Relaxed point defects in ScIn3S6 (I41/amd)

Each is one defect in a periodic cell, named by the atoms that it adds and removes. Nearby atoms may have rearranged, and its site needn't be the most stable one. Unless it was free, the lattice is the bulk crystal's, which may come from another functional.

In in place of one S atom (In25S47Sc8, charge +4, atomic moments summing to 0.6 μB), relaxed in r2SCAN+rVV10:
80
Lattice="-7.5527 -7.5527 0 7.5527 -7.5527 0 -3.7763 -3.7763 16.3933" pbc="T T T"
S 1.806 -13.221 0.031
Sc 0.005 -11.323 0.038
S -1.784 -9.422 0.032
S 1.794 -9.425 0.016
Sc -7.552 -7.554 0.043
S -1.793 -1.898 0.047
S -1.797 -13.222 0.062
S -1.772 -5.66 0.092
S 1.77 -5.664 0.111
S 1.791 -1.894 0.054
In -3.764 -9.431 1.494
In 3.765 -9.433 1.493
S 0.006 -15.08 2.628
S 0.01 -11.375 2.623
S 0.002 -7.5 2.636
In -1.698 -13.231 2.711
In 1.717 -13.235 2.681
In 1.84 -5.652 2.731
In -1.834 -5.648 2.72
S 0.003 -3.83 2.767
S -3.727 -11.488 2.871
S -3.787 -7.408 2.918
S 3.795 -7.411 2.921
S -3.818 -3.936 2.869
In -0.004 -7.748 5.173
S -2.026 -13.238 5.401
S -5.526 -5.682 5.392
S -1.862 -5.673 5.389
S 1.865 -5.673 5.394
In -0.003 -3.666 5.424
In -3.773 -11.312 5.477
In 3.774 -11.313 5.477
In -3.782 -7.593 5.54
In 3.777 -7.599 5.539
S -5.581 -9.521 5.667
S 5.581 -9.52 5.671
S -1.955 -9.401 5.765
S 1.951 -9.403 5.769
In 0.005 -13.221 6.819
S -7.551 -11.273 8.093
S -3.868 -11.39 8.196
S 0.003 -11.175 8.241
S -3.765 -7.729 8.189
S 3.767 -7.731 8.19
S -3.683 -3.836 8.199
Sc -9.356 -9.511 8.339
Sc -5.746 -9.512 8.333
S -7.549 -7.65 8.266
Sc -2.106 -9.696 8.362
Sc 2.108 -9.695 8.37
In -3.784 -13.357 9.76
In -3.767 -5.802 9.762
S -9.395 -9.477 10.844
S -5.692 -9.484 10.838
S -1.817 -9.402 10.797
S 1.809 -9.4 10.805
In -7.549 -11.195 10.942
S -5.876 -13.259 11.043
In -0.002 -11.207 10.977
In -7.538 -7.734 10.995
S -1.705 -13.241 11.06
S 1.714 -13.237 11.073
S -1.684 -5.703 11.059
In -0.008 -7.718 11.223
S 0.02 -14.942 13.61
S -7.535 -11.51 13.585
S -0.017 -11.504 13.588
In -5.504 -13.195 13.728
In -2.039 -13.249 13.713
S -0.019 -7.38 13.721
In -5.515 -5.666 13.74
In -2.05 -5.619 13.744
S -3.756 -11.356 13.806
S -3.798 -15.043 13.852
S -3.756 -7.509 13.857
S -3.796 -3.826 13.859
In -7.535 -9.454 14.955
In -0.008 -9.492 15.006
Sc -3.776 -11.342 16.29
Sc -3.775 -7.526 16.343

In in place of one S atom (In25S47Sc8, charge -2, atomic moments summing to 0.6 μB), loosely relaxed in r2SCAN+rVV10:
80
Lattice="-7.5527 -7.5527 0 7.5527 -7.5527 0 -3.7763 -3.7763 16.3933" pbc="T T T"
Sc 0.016 -11.401 0.017
S 1.812 -5.706 0.039
Sc -0.028 -3.845 0.015
S -1.811 -1.956 0.04
S 1.785 -1.949 0.044
S 1.746 -13.352 0.131
S -1.815 -13.267 0.069
S -1.805 -9.502 0.052
S 1.774 -9.511 0.122
Sc 0.034 -7.645 0.096
S -1.745 -5.798 0.139
Sc -0.044 -0.08 0.088
In -3.788 -9.453 1.516
In 3.781 -9.464 1.528
S -0.025 -11.424 2.623
S 0.014 -3.859 2.613
S -0.037 -15.128 2.663
In -1.736 -13.26 2.733
In 1.69 -13.274 2.745
S 0.03 -7.56 2.673
In -1.701 -5.716 2.749
In 1.731 -5.697 2.714
S -3.778 -11.525 2.841
S -3.779 -3.995 2.839
S -3.787 -7.406 2.876
S 3.775 -7.394 2.867
S -2.061 -13.206 5.374
In -3.772 -11.137 5.435
In 3.779 -11.133 5.42
S -5.5 -5.654 5.374
S -2.079 -5.657 5.36
S 2.078 -5.65 5.351
In -3.796 -7.699 5.516
In 3.79 -7.691 5.517
S -5.628 -9.426 5.585
S -1.931 -9.403 5.585
S 1.934 -9.408 5.58
S 5.629 -9.417 5.584
In -0.007 -13.198 6.727
In 0.001 -5.637 6.655
S -3.762 -11.205 8.065
S 0.003 -11.18 8.141
S 3.776 -11.207 8.057
S 0.008 -7.603 8.148
S -7.553 -11.253 8.157
Sc -5.661 -9.448 8.175
Sc -1.887 -9.391 8.153
Sc 1.901 -9.397 8.15
S -7.548 -7.63 8.214
S -3.777 -7.597 8.177
S 3.782 -7.598 8.174
Sc -1.885 -1.89 8.176
In -3.806 -13.107 9.635
In -3.717 -5.549 9.63
S -9.466 -9.587 10.65
S -5.613 -9.608 10.639
S -1.846 -9.369 10.694
S 1.844 -9.381 10.69
In -7.525 -7.764 10.845
S -1.769 -13.069 10.906
S 1.792 -13.06 10.895
In -7.546 -11.183 10.914
In -0.008 -11.113 10.864
In 0.005 -7.669 10.866
S -5.835 -13.219 11.02
S -1.706 -5.661 11.027
In -0.048 -14.919 13.513
S 0.026 -11.264 13.478
S -0.012 -7.37 13.537
In -2.071 -13.1 13.625
S -7.55 -11.593 13.58
In -5.466 -5.493 13.556
In -5.534 -13.244 13.722
In -2.021 -5.684 13.722
S -3.853 -15.089 13.888
S -3.826 -11.379 13.902
S -3.777 -7.493 13.863
S -3.706 -3.799 13.89
In 0.02 -9.363 14.933
In -7.546 -9.541 15.033
